Relaxed surfaces of Li2InGaTe4 (I-4)

Miller indices refer to the conventional cell with roughly a = 6.3 Å, c = 12.1 Å. A slab's termination, or an adsorbate's site, needn't be the most stable one. Unless it was free, the lattice is the bulk crystal's, which may come from another functional.

A (110) slab (3 Ga, 3 In, 6 Li and 12 Te atoms), relaxed in r2SCAN+rVV10 with the first 8 atoms held:
24
Lattice="7.5839 0 0 -2.204 7.2566 0 0 0 25.7572" pbc="T T F"
Te 0.045 2.722 11.687
Li 0 0 11.767
In 2.69 3.628 11.767
Te 2.789 6.422 11.848
Ga 3.792 0 14.026
Li -1.102 3.628 14.026
Te -0.883 6.377 13.981
Te 3.915 2.62 14.07
Te 2.602 6.435 6.843
Te -0.02 2.842 7.267
Li 2.573 3.844 7.524
In 7.075 0.16 7.786
Li 1.686 7.167 9.342
Te 4.037 2.707 9.496
Ga -1.094 3.649 9.503
Te -0.927 6.278 9.562
Te 2.77 6.3 16.158
In -0.001 0.044 16.278
Te 0.172 2.845 16.351
Li 2.851 3.542 16.489
Ga 6.036 3.826 18.011
Li 3.651 0.2 18.228
Te -1.106 6.3 18.645
Te 3.958 2.823 18.897

A (100) slab (4 Ga, 4 In, 8 Li and 16 Te atoms), relaxed in r2SCAN+rVV10:
32
Lattice="6.3876 0 0 0 12.1844 0 0 0 27.2926" pbc="T T F"
Te 4.674 10.236 7.074
Te 1.476 1.385 7.329
Li 3.017 8.733 8.511
In 3.4 12.037 8.621
Ga 0.438 2.46 9.348
Li 5.922 9.417 9.284
Te 1.605 4.595 10.16
Te 4.806 1.436 10.535
Te 1.76 10.412 10.488
Te 4.563 7.372 10.553
Li 3.149 3.104 11.951
Li 0.021 11.955 12.028
In 0.042 5.904 12.081
Ga 3.17 8.909 12.135
Te 1.583 1.447 13.555
Te 4.757 10.419 13.57
Te 4.824 4.327 13.723
Te 1.611 7.54 13.737
Ga 0.024 2.816 15.158
In 3.152 11.997 15.212
Li 3.173 5.862 15.264
Li 0.045 9.197 15.342
Te 5.018 1.28 16.74
Te 1.434 4.319 16.805
Te 4.776 7.528 16.757
Te 1.589 10.687 17.133
Ga 2.756 8.552 17.944
Li 3.659 3.325 18.009
In 6.181 5.945 18.671
Li 0.176 2.641 18.782
Te 1.717 7.477 19.964
Te 4.908 4.144 20.219

A (101) slab (3 Ga, 3 In, 6 Li and 12 Te atoms), relaxed in r2SCAN+rVV10 with the first 12 atoms held:
24
Lattice="6.3876 0 0 -3.1938 6.8786 0 0 0 30.6111" pbc="T T F"
Ga 0 1.215 11.413
Te 1.686 6.069 12.126
Li 3.194 3.913 12.827
Te 1.572 1.809 13.427
Li 0 6.611 14.242
Te -1.686 4.563 15
In 0 2.43 15.656
Te 4.816 0.244 16.413
Ga 3.194 5.128 17.07
Te 1.686 3.104 17.784
Li 3.194 0.947 18.485
Te -1.622 5.722 19.085
Te 1.22 4.69 7.488
Li 3.062 6.51 7.643
Li 2.869 3.011 8.828
Te 1.577 0.658 9.384
In 0.132 5.351 9.907
Te 4.847 3.234 10.744
Li 0.108 3.784 19.981
Te 4.862 1.62 20.574
In 3.21 6.235 21.368
Ga 2.834 1.966 22.092
Te 1.579 4.177 22.333
Te 1.837 0.021 23.362

A (102) slab (5 Ga, 5 In, 10 Li and 20 Te atoms), relaxed in r2SCAN+rVV10 with the first 8 atoms held:
40
Lattice="6.3876 0 0 0 17.654 0 0 0 23.3249" pbc="T T F"
Te 4.766 6.224 11.579
Te 4.702 1.814 11.746
Li 0 3.996 11.684
Li 0 8.409 11.684
Te 4.879 10.677 11.712
Ga 0 12.823 11.684
Te 4.816 14.923 11.701
In 0 17.236 11.684
Te 4.531 10.792 6.935
Te 4.854 1.832 7.019
Te 4.68 15.344 6.963
Te 4.569 6.33 7.262
Li 6.075 8.691 7.536
Li 5.982 12.983 7.525
Ga 5.95 17.267 7.821
In 6.017 4.117 7.975
In 3.303 10.759 9.337
Li 3.277 15.032 9.341
Li 3.282 1.822 9.363
Te 1.599 17.332 9.376
Ga 3.168 6.406 9.483
Te 1.61 8.459 9.505
Te 1.498 12.922 9.531
Te 1.805 4.12 9.614
Te 1.65 12.786 13.747
Te 1.582 3.747 13.884
In 3.174 5.981 13.886
Te 1.634 8.371 13.872
Te 1.671 17.218 13.926
Ga 3.273 1.67 14.014
Li 3.274 10.587 13.977
Li 3.33 15.041 14.069
Ga 6.018 8.287 15.428
In 5.968 12.798 15.542
Li 5.971 17.124 15.797
Li 6.103 3.703 15.859
Te 4.804 6.172 16.174
Te 4.439 1.656 16.252
Te 4.848 10.356 16.336
Te 4.596 14.834 16.508
